Relaxed structures: Pm-3m LuMg(110) on Ima2 Ca2Ga2O5(010)

4 cells of LuMg(110) on 1 of Ca2Ga2O5(010), with [1-10] along [001]; the film is strained by +1.9% and −1.8% in the plane and +0.5% along its normal. The learned potential PET-MAD placed the film on the substrate, for up to three pairs of terminations. DFT then relaxed up to 6 Å on each side of the interface, with the rest of the substrate held and the rest of the film rigid, and the same atoms of each slab alone.

The interface (28 Ca, 28 Ga, 20 Lu, 20 Mg and 70 O atoms), relaxed in r2SCAN+rVV10:
166
Lattice="5.3456 0 0 0 14.5744 0 0 0 44.8" pbc="T T F"
O 1.135 7.356 6.901
O 1.134 14.507 6.902
O 0.627 10.93 7.303
O 3.067 2.041 7.531
O 3.063 5.251 7.528
Ga 2.344 10.927 7.719
Ca 5.335 1.585 7.834
Ca 5.335 5.705 7.826
Ga 2.546 0.203 8.012
Ga 2.546 7.092 8.013
Ca 5.325 8.951 8.024
Ca 5.324 12.91 8.024
O 3.025 9.343 8.223
O 3.023 12.51 8.224
Ga 2.588 3.647 8.264
O 0.711 3.646 8.61
O 4.104 0.163 9.22
O 4.104 7.12 9.223
O 1.469 0.322 9.537
O 1.469 6.966 9.537
O 3.329 3.645 10
Ga 5.196 3.645 10.322
O 0.266 9.338 10.328
O 0.263 12.525 10.328
Ca 2.705 8.831 10.535
Ca 2.707 13.031 10.532
Ga 0.074 7.301 10.743
Ga 0.074 14.561 10.745
Ca 2.735 1.608 10.928
Ca 2.733 5.681 10.928
O 0.163 2.063 11.146
O 0.165 5.223 11.149
Ga 5.187 10.931 11.118
O 3.307 10.931 11.417
O 4.075 7.5 12.107
O 4.075 14.361 12.107
O 1.402 7.5 12.16
O 1.402 14.361 12.16
O 0.63 10.931 12.839
O 2.922 2.052 13.133
O 2.922 5.235 13.133
Ga 2.505 10.931 13.137
Ca 0.016 1.56 13.378
Ca 0.016 5.727 13.378
Ga 2.751 0 13.526
Ga 2.751 7.287 13.526
Ca 0.016 8.848 13.674
Ca 0.016 13.014 13.674
Ga 2.505 3.644 13.915
O 2.922 9.339 13.919
O 2.922 12.522 13.919
O 0.63 3.644 14.213
O 1.402 0.213 14.892
O 4.075 0.213 14.945
O 1.402 7.074 14.892
O 4.075 7.074 14.945
O 3.303 3.644 15.624
Ga 5.178 3.644 15.922
O 0.249 9.339 15.918
O 0.249 12.522 15.918
Ca 2.688 8.848 16.163
Ca 2.688 13.014 16.163
Ga 0.078 0 16.311
Ga 0.078 7.287 16.311
Ca 2.688 1.56 16.459
Ca 2.688 5.727 16.459
O 0.249 2.052 16.705
O 0.249 5.235 16.705
Ga 5.178 10.931 16.7
O 3.303 10.931 16.998
O 1.402 7.5 17.73
O 4.075 7.5 17.677
O 1.402 14.361 17.73
O 4.075 14.361 17.677
O 0.63 10.931 18.409
O 2.922 2.052 18.703
O 2.922 5.235 18.703
Ga 2.505 10.931 18.707
Ca 0.016 1.56 18.948
Ca 0.016 5.727 18.948
Ga 2.751 0 19.096
Ga 2.751 7.287 19.096
Ca 0.016 8.848 19.244
Ca 0.016 13.014 19.244
Ga 2.505 3.644 19.485
O 2.922 9.339 19.49
O 2.922 12.522 19.49
O 0.63 3.644 19.783
O 1.423 0.219 20.476
O 4.093 0.209 20.493
O 1.423 7.068 20.476
O 4.093 7.078 20.492
O 3.283 3.643 21.188
Ga 5.151 3.643 21.46
O 0.231 9.336 21.49
O 0.23 12.524 21.49
Ca 2.69 8.823 21.736
Ca 2.69 13.038 21.736
Ga 0.103 0.032 21.874
Ga 0.103 7.254 21.875
Ca 2.721 1.556 22.033
Ca 2.722 5.73 22.033
O 0.181 2.054 22.247
O 0.18 5.232 22.247
Ga 5.112 10.93 22.223
O 3.24 10.93 22.623
O 4.103 7.508 23.203
O 4.104 14.352 23.204
O 1.457 7.435 23.324
O 1.457 14.425 23.324
O 0.499 10.93 23.925
O 2.566 2.114 24.266
O 2.567 5.172 24.265
Ga 2.359 10.93 24.276
Ca 0.328 1.747 24.478
Ca 0.329 5.537 24.479
Ca 0.109 8.778 24.641
Ca 0.109 13.082 24.641
Ga 2.977 0.203 24.767
Ga 2.978 7.082 24.766
Ga 3.341 3.643 25.076
O 2.522 9.373 25.17
O 2.523 12.486 25.169
O 1.135 0.204 26.213
O 1.135 7.08 26.214
O 1.428 3.643 26.366
Lu 2.228 8.848 27.168
Lu 2.228 13.011 27.168
Lu 2.095 1.846 27.317
Lu 2.095 5.439 27.318
Mg 4.838 0.156 27.418
Mg 4.908 3.642 27.432
Mg 4.838 7.129 27.418
Mg 4.965 10.929 27.561
Mg 2.108 10.929 29.819
Mg 2.077 0.029 30.005
Lu 4.758 1.826 30.046
Mg 2.059 3.642 30.043
Lu 4.758 5.458 30.046
Mg 2.077 7.255 30.005
Lu 4.77 9.056 29.985
Lu 4.77 12.803 29.985
Mg 4.814 -0.001 32.666
Lu 2.141 1.82 32.666
Mg 4.814 3.642 32.666
Lu 2.141 5.464 32.666
Mg 4.814 7.286 32.666
Lu 2.141 9.108 32.666
Mg 4.814 10.93 32.666
Lu 2.141 12.751 32.666
Mg 2.14 3.641 35.206
Mg 2.14 7.285 35.206
Mg 2.14 10.928 35.206
Mg 2.14 14.572 35.206
Lu 4.81 1.819 35.345
Lu 4.81 5.463 35.345
Lu 4.81 9.106 35.345
Lu 4.81 12.75 35.345
Lu 2.132 1.821 37.734
Lu 2.132 5.465 37.734
Lu 2.132 9.108 37.734
Lu 2.132 12.752 37.734
Mg 4.802 3.642 37.98
Mg 4.802 7.285 37.98
Mg 4.802 10.929 37.98
Mg 4.802 14.572 37.98

The strained slab of Pm-3m LuMg(110) alone (20 Lu and 20 Mg atoms), relaxed in r2SCAN+rVV10:
40
Lattice="5.3456 0 0 0 14.5744 0 0 0 24" pbc="T T F"
Mg 4.801 3.638 6.54
Mg 4.801 7.282 6.543
Mg 4.801 10.925 6.544
Mg 4.801 14.569 6.543
Lu 2.128 1.818 6.907
Lu 2.128 5.459 6.908
Lu 2.128 9.104 6.907
Lu 2.128 12.747 6.907
Lu 4.802 1.818 9.246
Lu 4.802 5.459 9.247
Lu 4.802 9.104 9.248
Lu 4.802 12.747 9.248
Mg 2.129 3.638 9.448
Mg 2.129 7.282 9.447
Mg 2.129 10.926 9.447
Mg 2.129 14.569 9.447
Lu 2.138 1.817 11.999
Mg 4.811 3.638 11.999
Lu 2.138 5.46 11.999
Mg 4.811 7.282 11.999
Lu 2.138 9.104 11.999
Mg 4.811 10.926 11.999
Lu 2.138 12.747 11.999
Mg 4.811 14.569 11.999
Mg 2.136 3.637 14.539
Mg 2.136 7.281 14.539
Mg 2.136 10.925 14.539
Mg 2.136 14.568 14.539
Lu 4.806 1.815 14.679
Lu 4.806 5.459 14.679
Lu 4.806 9.102 14.679
Lu 4.806 12.746 14.679
Lu 2.128 1.817 17.068
Lu 2.128 5.461 17.068
Lu 2.128 9.104 17.068
Lu 2.128 12.748 17.068
Mg 4.799 3.638 17.313
Mg 4.799 7.281 17.313
Mg 4.799 10.925 17.313
Mg 4.799 14.569 17.313

The interface (28 Ca, 28 Ga, 20 Lu, 20 Mg and 70 O atoms), relaxed in r2SCAN+rVV10:
166
Lattice="5.3456 0 0 0 14.5744 0 0 0 44.8" pbc="T T F"
O 4.294 7.371 6.868
O 4.292 14.496 6.868
O 0.68 10.931 7.263
O 2.547 2.04 7.541
O 2.545 5.252 7.54
Ca 0.135 1.558 7.745
Ca 0.135 5.734 7.746
Ga 2.343 10.93 7.852
Ga 2.946 0.212 8.044
Ga 2.948 7.081 8.045
Ca 5.263 12.876 8.05
Ca 5.263 8.989 8.053
Ga 2.386 3.646 8.359
O 3.023 9.388 8.41
O 3.023 12.471 8.41
O 0.476 3.645 8.635
O 1.366 0.091 9.12
O 1.368 7.196 9.125
O 4.041 0.398 9.567
O 4.044 6.891 9.567
O 3.253 3.644 10.048
Ga 5.131 3.643 10.361
O 0.219 9.327 10.378
O 0.214 12.536 10.377
Ca 2.695 8.833 10.594
Ca 2.697 13.03 10.592
Ga 0.078 7.297 10.755
Ga 0.078 14.568 10.754
Ca 2.647 1.607 10.952
Ca 2.647 5.682 10.951
O 0.302 2.079 11.161
O 0.3 5.208 11.163
Ga 5.162 10.932 11.152
O 3.288 10.931 11.448
O 4.075 7.5 12.127
O 4.075 14.361 12.127
O 1.402 7.5 12.18
O 1.402 14.361 12.18
O 0.63 10.931 12.859
O 2.922 2.052 13.153
O 2.922 5.235 13.153
Ga 2.505 10.931 13.157
Ca 0.016 1.56 13.398
Ca 0.016 5.727 13.398
Ga 2.751 0 13.546
Ga 2.751 7.287 13.546
Ca 0.016 8.848 13.694
Ca 0.016 13.014 13.694
Ga 2.505 3.644 13.935
O 2.922 9.339 13.94
O 2.922 12.522 13.94
O 0.63 3.644 14.233
O 1.402 0.213 14.912
O 1.402 7.074 14.912
O 4.075 0.213 14.965
O 4.075 7.074 14.965
O 3.303 3.644 15.644
Ga 5.178 3.644 15.942
O 0.249 9.339 15.938
O 0.249 12.522 15.938
Ca 2.688 8.848 16.183
Ca 2.688 13.014 16.183
Ga 0.078 0 16.331
Ga 0.078 7.287 16.331
Ca 2.688 1.56 16.479
Ca 2.688 5.727 16.479
O 0.249 2.052 16.725
O 0.249 5.235 16.725
Ga 5.178 10.931 16.72
O 3.303 10.931 17.018
O 4.075 7.5 17.697
O 4.075 14.361 17.697
O 1.402 7.5 17.75
O 1.402 14.361 17.75
O 0.63 10.931 18.43
O 2.922 2.052 18.723
O 2.922 5.235 18.723
Ga 2.505 10.931 18.727
Ca 0.016 1.56 18.968
Ca 0.016 5.727 18.968
Ga 2.751 0 19.116
Ga 2.751 7.287 19.116
Ca 0.016 8.848 19.264
Ca 0.016 13.014 19.264
Ga 2.505 3.644 19.506
O 2.922 9.339 19.51
O 2.922 12.522 19.51
O 0.63 3.644 19.803
O 1.398 0.211 20.465
O 4.068 0.205 20.541
O 1.397 7.076 20.464
O 4.067 7.081 20.542
O 3.295 3.643 21.2
Ga 5.156 3.643 21.473
O 0.266 9.321 21.535
O 0.266 12.539 21.536
Ca 2.708 8.829 21.764
Ca 2.709 13.031 21.764
Ga 0.064 0.047 21.892
Ga 0.063 7.24 21.892
Ca 2.688 1.574 22.061
Ca 2.686 5.711 22.058
O 0.248 2.063 22.238
O 0.248 5.224 22.237
Ga 5.255 10.93 22.283
O 3.398 10.93 22.628
O 1.406 7.437 23.272
O 4.05 7.452 23.311
O 1.406 14.424 23.273
O 4.051 14.408 23.309
O 0.835 10.929 23.962
O 3.023 2.134 24.276
O 3.021 5.15 24.272
Ga 2.675 10.93 24.36
Ca 0 1.74 24.452
Ca 5.343 5.543 24.452
Ca 0.091 8.793 24.613
Ca 0.09 13.066 24.611
Ga 2.646 0.244 24.791
Ga 2.645 7.039 24.789
O 3.314 9.473 25.217
O 3.311 12.39 25.214
O 0.695 3.642 25.369
Ga 2.64 3.643 25.38
O 4.51 0.201 26.268
O 4.51 7.08 26.27
Lu 3.439 8.881 27.196
Lu 3.44 12.974 27.196
Mg 0.828 0.091 27.424
Mg 0.813 3.64 27.402
Mg 0.828 7.19 27.425
Lu 3.547 1.727 27.483
Lu 3.548 5.554 27.486
Mg 0.725 10.927 27.594
Mg 3.527 10.927 29.856
Lu 0.857 9.066 30.015
Lu 0.856 12.789 30.014
Lu 0.843 1.826 30.053
Mg 3.51 3.639 30.069
Lu 0.842 5.455 30.054
Mg 3.539 7.297 30.075
Mg 3.539 14.558 30.074
Lu 3.538 1.818 32.693
Mg 0.865 3.64 32.693
Lu 3.538 5.462 32.693
Mg 0.865 7.284 32.693
Lu 3.538 9.105 32.693
Mg 0.865 10.927 32.693
Lu 3.538 12.749 32.693
Mg 0.865 14.571 32.693
Mg 3.536 3.639 35.233
Mg 3.536 7.282 35.233
Mg 3.536 10.926 35.233
Mg 3.536 14.57 35.233
Lu 0.86 1.817 35.372
Lu 0.86 5.46 35.372
Lu 0.86 9.104 35.372
Lu 0.86 12.748 35.372
Lu 3.528 1.819 37.762
Lu 3.528 5.462 37.762
Lu 3.528 9.106 37.762
Lu 3.528 12.749 37.762
Mg 0.853 3.639 38.007
Mg 0.853 7.283 38.007
Mg 0.853 10.927 38.007
Mg 0.853 14.57 38.007

The interface (28 Ca, 28 Ga, 20 Lu, 20 Mg and 70 O atoms), relaxed in r2SCAN+rVV10:
166
Lattice="5.3456 0 0 0 14.5744 0 0 0 44.8" pbc="T T F"
O 0.966 7.349 6.934
O 4.321 14.499 6.868
O 0.661 10.903 7.255
O 2.605 2.127 7.482
O 2.974 5.313 7.569
Ca 0.232 1.568 7.721
Ga 2.335 10.752 7.756
Ca 5.219 5.728 7.899
Ga 3.002 0.343 8.009
Ga 2.431 7.142 8.012
Ca 5.245 8.951 8.047
Ca 5.266 12.844 8.05
O 2.944 9.092 8.151
Ga 2.473 3.733 8.329
O 3.184 12.1 8.501
O 0.593 3.687 8.641
O 1.438 0.03 8.987
O 4.076 7.094 9.362
O 4.079 0.369 9.56
O 1.45 6.929 9.581
O 3.296 3.6 10.024
O 0.281 9.372 10.329
Ga 5.17 3.606 10.359
O 0.256 12.562 10.396
Ca 2.703 12.98 10.523
Ca 2.694 8.796 10.583
Ga 0.06 7.274 10.777
Ga 0.077 14.538 10.793
Ca 2.679 1.587 10.972
Ca 2.76 5.681 10.958
O 0.342 2.029 11.13
O 0.127 5.17 11.218
Ga 5.182 10.939 11.153
O 3.311 10.913 11.466
O 4.075 7.5 12.143
O 4.075 14.361 12.143
O 1.402 7.5 12.196
O 1.402 14.361 12.196
O 0.63 10.931 12.875
O 2.922 2.052 13.169
O 2.922 5.235 13.169
Ga 2.505 10.931 13.173
Ca 0.016 1.56 13.414
Ca 0.016 5.727 13.414
Ga 2.751 0 13.562
Ga 2.751 7.287 13.562
Ca 0.016 8.848 13.71
Ca 0.016 13.014 13.71
Ga 2.505 3.644 13.951
O 2.922 9.339 13.956
O 2.922 12.522 13.956
O 0.63 3.644 14.249
O 1.402 0.213 14.928
O 1.402 7.074 14.928
O 4.075 0.213 14.981
O 4.075 7.074 14.981
O 3.303 3.644 15.66
Ga 5.178 3.644 15.958
O 0.249 9.339 15.954
O 0.249 12.522 15.954
Ca 2.688 8.848 16.199
Ca 2.688 13.014 16.199
Ga 0.078 0 16.347
Ga 0.078 7.287 16.347
Ca 2.688 1.56 16.495
Ca 2.688 5.727 16.495
O 0.249 2.052 16.741
O 0.249 5.235 16.741
Ga 5.178 10.931 16.736
O 3.303 10.931 17.034
O 4.075 7.5 17.713
O 4.075 14.361 17.713
O 1.402 7.5 17.766
O 1.402 14.361 17.766
O 0.63 10.931 18.446
O 2.922 2.052 18.739
O 2.922 5.235 18.739
Ga 2.505 10.931 18.743
Ca 0.016 1.56 18.984
Ca 0.016 5.727 18.984
Ga 2.751 0 19.132
Ga 2.751 7.287 19.132
Ca 0.016 8.848 19.28
Ca 0.016 13.014 19.28
Ga 2.505 3.644 19.522
O 2.922 9.339 19.526
O 2.922 12.522 19.526
O 0.63 3.644 19.819
O 1.437 0.229 20.508
O 4.104 0.198 20.541
O 1.374 7.088 20.485
O 4.042 7.06 20.553
O 3.288 3.649 21.221
Ga 5.154 3.648 21.495
O 0.181 9.328 21.518
O 0.3 12.526 21.542
Ca 2.646 8.83 21.765
Ca 2.736 13.051 21.77
Ga 0.141 0.039 21.906
Ga 0.003 7.258 21.91
Ca 2.752 1.579 22.106
Ca 2.625 5.717 22.06
O 0.221 2.062 22.271
O 0.207 5.233 22.278
Ga 5.172 10.934 22.269
O 3.305 10.946 22.624
O 1.31 7.503 23.287
O 3.951 7.455 23.314
O 4.184 14.325 23.264
O 1.529 14.455 23.358
O 0.644 10.876 23.967
O 2.883 5.177 24.278
Ga 2.493 10.938 24.303
O 2.859 2.112 24.352
Ca 0.241 1.696 24.496
Ca 5.198 5.553 24.49
Ca 5.246 8.794 24.669
Ca 0.25 13.065 24.682
Ga 3.033 0.174 24.804
Ga 2.486 7.051 24.794
O 2.679 12.531 25.149
O 3.118 9.531 25.227
O 0.603 3.661 25.399
Ga 2.561 3.689 25.41
O 1.501 0.201 26.24
O 4.112 7.119 26.262
Lu 2.984 8.934 27.201
Lu 2.65 12.951 27.199
Lu 2.619 1.663 27.441
Mg 0.125 3.649 27.351
Mg 5.277 0.075 27.498
Lu 3.039 5.654 27.504
Mg 0.344 7.245 27.505
Mg 0.157 10.938 27.635
Mg 2.795 10.941 29.883
Mg 2.8 3.644 30.041
Lu 0.109 1.853 30.072
Lu 0.161 5.457 30.073
Mg 2.841 7.328 30.088
Lu 0.143 9.084 30.063
Lu 0.102 12.798 30.061
Mg 2.765 14.569 30.066
Mg 0.114 0.011 32.712
Lu 2.787 1.833 32.712
Mg 0.114 3.655 32.712
Lu 2.787 5.477 32.712
Mg 0.114 7.298 32.712
Lu 2.787 9.12 32.712
Mg 0.114 10.942 32.712
Lu 2.787 12.764 32.712
Mg 2.785 0.01 35.252
Mg 2.785 3.654 35.252
Mg 2.785 7.298 35.252
Mg 2.785 10.941 35.252
Lu 0.109 1.832 35.391
Lu 0.109 5.476 35.391
Lu 0.109 9.119 35.391
Lu 0.109 12.763 35.391
Lu 2.777 1.834 37.78
Lu 2.777 5.477 37.78
Lu 2.777 9.121 37.78
Lu 2.777 12.764 37.78
Mg 0.102 0.011 38.026
Mg 0.102 3.654 38.026
Mg 0.102 7.298 38.026
Mg 0.102 10.942 38.026
